Relaxed crystal structures

La3Cu3BiSb3 (R3c), relaxed in r2SCAN:
{"group": "R3c", "cell": {"a": 14.09, "c": 8.561}, "sites": [["La", "18b", 0.8315, 0.0411, 0.4167], ["Cu", "18b", 0.5034, 0.8783, 0.7469], ["Sb", "18b", 0.8843, 0.27, 0.6125], ["Bi", "6a", 0, 0, 0.1597]]}

Ac3Cu3Bi4 (I-43d), relaxed in r2SCAN:
{"group": "I-43d", "cell": {"a": 10.34}, "sites": [["Ac", "12a", 0.375, 0, 0.25], ["Cu", "12b", 0.875, 0, 0.25], ["Bi", "16c", 0.0791, 0.0791, 0.0791]]}

La3Cu3Bi2Sb2 (I213), relaxed in r2SCAN:
{"group": "I2_13", "cell": {"a": 9.986}, "sites": [["La", "12b", 0.3775, 0, 0.25], ["Cu", "12b", 0.8681, 0, 0.25], ["Bi", "8a", 0.0801, 0.0801, 0.0801], ["Sb", "8a", 0.3278, 0.3278, 0.3278]]}

La3Cu3BiAs3 (R3c), relaxed in r2SCAN:
{"group": "R3c", "cell": {"a": 13.737, "c": 8.166}, "sites": [["La", "18b", 0.8212, 0.0356, 0.4167], ["Cu", "18b", 0.5089, 0.8769, 0.7329], ["As", "18b", 0.8804, 0.2622, 0.6069], ["Bi", "6a", 0, 0, 0.1595]]}

La3Cu3BiSb3 (C2), relaxed in r2SCAN:
{"group": "C2", "cell": {"a": 14.014, "b": 9.937, "c": 9.937, "beta": 134.84}, "sites": [["La", "2a", 0, 0, 0], ["La", "2b", 0, 0.2478, 0.5], ["La", "4c", 0.1263, 0.6262, 0.3752], ["La", "4c", 0.2497, 0.3767, 0.1259], ["Cu", "2a", 0, 0.5022, 0], ["Cu", "2b", 0, 0.7587, 0.5], ["Cu", "4c", 0.1218, 0.1279, 0.8693], ["Cu", "4c", 0.2495, 0.873, 0.3779], ["Bi", "4c", 0.1695, 0.5466, 0.7495], ["Sb", "4c", 0.0778, 0.2985, 0.2492], ["Sb", "4c", 0.0779, 0.9544, 0.405], ["Sb", "4c", 0.1727, 0.7045, 0.095]]}

La3Cu3BiSb3 (R3m), relaxed in r2SCAN:
{"group": "R3m", "cell": {"a": 4.495, "c": 45.454}, "sites": [["Sb", "3a", 0, 0, 0], ["La", "3a", 0, 0, 0.7095], ["Sb", "3a", 0, 0, 0.4189], ["La", "3a", 0, 0, 0.1283], ["Sb", "3a", 0, 0, 0.838], ["La", "3a", 0, 0, 0.5472], ["Bi", "3a", 0, 0, 0.2575], ["Cu", "3a", 0, 0, 0.9418], ["Cu", "3a", 0, 0, 0.6311], ["Cu", "3a", 0, 0, 0.3194]]}
